Relaxed structures: RbBrF6

Films of RbBrF6 with (11-20) faces were cut to different thicknesses. Each has the bulk's composition, and bare surfaces. The in-plane lattice was held at the bulk's, and all atoms relaxed.

The (11-20) surface of RbBrF6 (R-3m), 3.9 Å film, relaxed in HSE06 (VASP):
8
Lattice="5.2282 0.0348 0 -1.4115 6.7479 0 0 0 15.6292" pbc="T T F"
F 3.664 0.836 6.518
F 0.153 5.946 6.518
Br 2.614 0.017 7.815
F 1.533 1.555 7.815
Rb -0.706 3.374 7.815
F 2.284 5.228 7.815
F 3.664 0.836 9.111
F 0.153 5.946 9.111

The (11-20) surface of RbBrF6 (R-3m), 3.9 Å film, relaxed in PBEsol (GPAW):
8
Lattice="5.1786 -0.0055 0 -1.4493 6.6328 0 0 0 15.6292" pbc="T T F"
F 3.713 0.747 6.497
F 0.016 5.88 6.497
Br 2.589 -0.003 7.815
F 1.618 1.648 7.815
Rb -0.725 3.316 7.815
F 2.112 4.98 7.815
F 3.713 0.747 9.132
F 0.016 5.88 9.132

The (11-20) surface of RbBrF6 (R-3m), 3.9 Å film, relaxed in r2SCAN (VASP):
8
Lattice="5.1169 0.0034 0 -1.4208 6.5649 0 0 0 15.6292" pbc="T T F"
F 3.706 0.699 6.507
F -0.01 5.869 6.507
Br 2.558 0.002 7.815
F 1.657 1.681 7.815
Rb -0.71 3.282 7.815
F 2.039 4.887 7.815
F 3.706 0.699 9.122
F -0.01 5.869 9.122

The (11-20) surface of RbBrF6 (R-3m), 7.8 Å film, relaxed in HSE06 (VASP):
16
Lattice="5.2282 0.0348 0 -1.4115 6.7479 0 0 0 19.5251" pbc="T T F"
F 3.715 0.642 6.358
F 0.102 6.141 6.358
Br 2.614 0.017 7.639
F 1.739 1.664 7.583
F 2.078 5.119 7.583
Rb -0.706 3.374 8.134
F 3.824 0.729 8.961
F -0.007 6.054 8.961
F 0.699 2.68 10.564
F 3.118 4.103 10.564
Rb 0 0 11.391
F 2.784 1.745 11.942
Br 1.908 3.391 11.886
F 1.033 5.038 11.942
F 0.807 2.767 13.167
F 3.009 4.016 13.167

The (11-20) surface of RbBrF6 (R-3m), 7.8 Å film, relaxed in PBEsol (GPAW):
16
Lattice="5.1786 -0.0055 0 -1.4493 6.6328 0 0 0 19.5251" pbc="T T F"
F 3.747 0.642 6.381
F -0.017 5.985 6.381
Br 2.589 -0.003 7.679
F 1.738 1.698 7.662
F 1.992 4.93 7.662
Rb -0.725 3.316 8.045
F 3.793 0.665 9.029
F -0.064 5.962 9.029
F 0.661 2.646 10.496
F 3.069 3.982 10.496
Rb 0 0 11.481
Br 1.865 3.314 11.846
F 2.716 1.613 11.863
F 1.013 5.014 11.863
F 0.707 2.669 13.144
F 3.022 3.958 13.144

The (11-20) surface of RbBrF6 (R-3m), 7.8 Å film, relaxed in r2SCAN (VASP):
16
Lattice="5.1169 0.0034 0 -1.4208 6.5649 0 0 0 19.5251" pbc="T T F"
F 3.711 0.622 6.438
F -0.015 5.946 6.438
Br 2.558 0.002 7.73
F 1.727 1.7 7.694
F 1.969 4.868 7.694
Rb -0.71 3.282 8.005
F 3.769 0.661 9.067
F -0.073 5.907 9.067
F 0.637 2.625 10.458
F 3.059 3.943 10.458
Rb 0 0 11.52
F 2.679 1.586 11.832
Br 1.848 3.284 11.795
F 1.017 4.982 11.832
F 0.695 2.664 13.087
F 3.001 3.904 13.087

The (11-20) surface of RbBrF6 (R-3m), 11.7 Å film, relaxed in HSE06 (VASP):
24
Lattice="5.2282 0.0348 0 -1.4115 6.7479 0 0 0 23.421" pbc="T T F"
F 3.729 0.65 6.407
F 0.088 6.132 6.407
F 1.75 1.676 7.64
F 2.067 5.107 7.64
Br 2.614 0.017 7.696
Rb -0.706 3.374 7.932
F 3.816 0.709 9.004
F 0.001 6.074 9.004
F 0.73 2.769 10.408
F 3.087 4.014 10.408
Rb 0 0 11.71
F 2.72 1.72 11.71
Br 1.908 3.391 11.71
F 1.096 5.063 11.71
F 0.73 2.769 13.013
F 3.087 4.014 13.013
F 3.816 0.709 14.417
F 0.001 6.074 14.417
Rb -0.706 3.374 15.489
Br 2.614 0.017 15.725
F 1.75 1.676 15.781
F 2.067 5.107 15.781
F 3.729 0.65 17.014
F 0.088 6.132 17.014

The (11-20) surface of RbBrF6 (R-3m), 11.7 Å film, relaxed in PBEsol (GPAW):
24
Lattice="5.1786 -0.0055 0 -1.4493 6.6328 0 0 0 23.421" pbc="T T F"
F 3.75 0.65 6.367
F -0.02 5.977 6.367
F 1.737 1.701 7.643
F 1.993 4.926 7.643
Br 2.589 -0.003 7.671
Rb -0.725 3.316 7.888
F 3.789 0.663 9.011
F -0.06 5.965 9.011
F 0.663 2.683 10.389
F 3.066 3.944 10.389
Rb 0 0 11.71
F 2.676 1.607 11.71
Br 1.865 3.314 11.71
F 1.053 5.021 11.71
F 0.663 2.683 13.031
F 3.066 3.944 13.031
F 3.789 0.663 14.41
F -0.06 5.965 14.41
Rb -0.725 3.316 15.533
Br 2.589 -0.003 15.75
F 1.737 1.701 15.778
F 1.993 4.926 15.778
F 3.75 0.65 17.054
F -0.02 5.977 17.054

The (11-20) surface of RbBrF6 (R-3m), 11.7 Å film, relaxed in r2SCAN (VASP):
24
Lattice="5.1169 0.0034 0 -1.4208 6.5649 0 0 0 23.421" pbc="T T F"
F 3.716 0.622 6.466
F -0.02 5.946 6.466
F 1.735 1.707 7.725
F 1.961 4.861 7.725
Br 2.558 0.002 7.765
Rb -0.71 3.282 7.911
F 3.772 0.652 9.091
F -0.075 5.916 9.091
F 0.651 2.667 10.395
F 3.045 3.901 10.395
Rb 0 0 11.71
F 2.646 1.583 11.71
Br 1.848 3.284 11.71
F 1.05 4.985 11.71
F 0.651 2.667 13.026
F 3.045 3.901 13.026
F 3.772 0.652 14.33
F -0.075 5.916 14.33
Rb -0.71 3.282 15.509
Br 2.558 0.002 15.656
F 1.735 1.707 15.696
F 1.961 4.861 15.696
F 3.716 0.622 16.955
F -0.02 5.946 16.955
